Relaxed crystal structures

SrMn2GaGe (I4mm), relaxed in r2SCAN:
{"group": "I4mm", "cell": {"a": 4.286, "c": 11.198}, "sites": [["Sr", "2a", 0, 0, 0], ["Mn", "4b", 0, 0.5, 0.2476], ["Ga", "2a", 0, 0, 0.3832], ["Ge", "2a", 0, 0, 0.6176]]}

PaMn2GaGe (I4mm), relaxed in r2SCAN:
{"group": "I4mm", "cell": {"a": 4.01, "c": 11.084}, "sites": [["Pa", "2a", 0, 0, 0], ["Mn", "4b", 0, 0.5, 0.2503], ["Ga", "2a", 0, 0, 0.3876], ["Ge", "2a", 0, 0, 0.6113]]}

Mn2GaGe (I4/mmm), relaxed in r2SCAN:
{"group": "I4/mmm", "cell": {"a": 3.954, "c": 7.274}, "sites": [["Mn", "4d", 0, 0.5, 0.25], ["Ga", "2a", 0, 0, 0], ["Ge", "2b", 0, 0, 0.5]]}

MnRu2Ga2Ge (P4mm), relaxed in r2SCAN:
{"group": "P4mm", "cell": {"a": 3.085, "c": 8.761}, "sites": [["Mn", "1a", 0, 0, 0], ["Ge", "1b", 0.5, 0.5, 0.1743], ["Ru", "1a", 0, 0, 0.322], ["Ga", "1b", 0.5, 0.5, 0.5053], ["Ru", "1a", 0, 0, 0.674], ["Ga", "1b", 0.5, 0.5, 0.8241]]}

YMn2GaGe (I4mm), relaxed in r2SCAN:
{"group": "I4mm", "cell": {"a": 4.089, "c": 10.851}, "sites": [["Y", "2a", 0, 0, 0], ["Mn", "4b", 0, 0.5, 0.2508], ["Ga", "2a", 0, 0, 0.3873], ["Ge", "2a", 0, 0, 0.6147]]}

Mn2GaGe (P4/mmm), relaxed in r2SCAN:
{"group": "P4/mmm", "cell": {"a": 2.816, "c": 7.469}, "sites": [["Mn", "2h", 0.5, 0.5, 0.2533], ["Ga", "1a", 0, 0, 0], ["Ge", "1b", 0, 0, 0.5]]}

ScMn2GaGe (I4mm), relaxed in r2SCAN:
{"group": "I4mm", "cell": {"a": 3.945, "c": 10.86}, "sites": [["Sc", "2a", 0, 0, 0], ["Mn", "4b", 0, 0.5, 0.2512], ["Ga", "2a", 0, 0, 0.392], ["Ge", "2a", 0, 0, 0.6115]]}
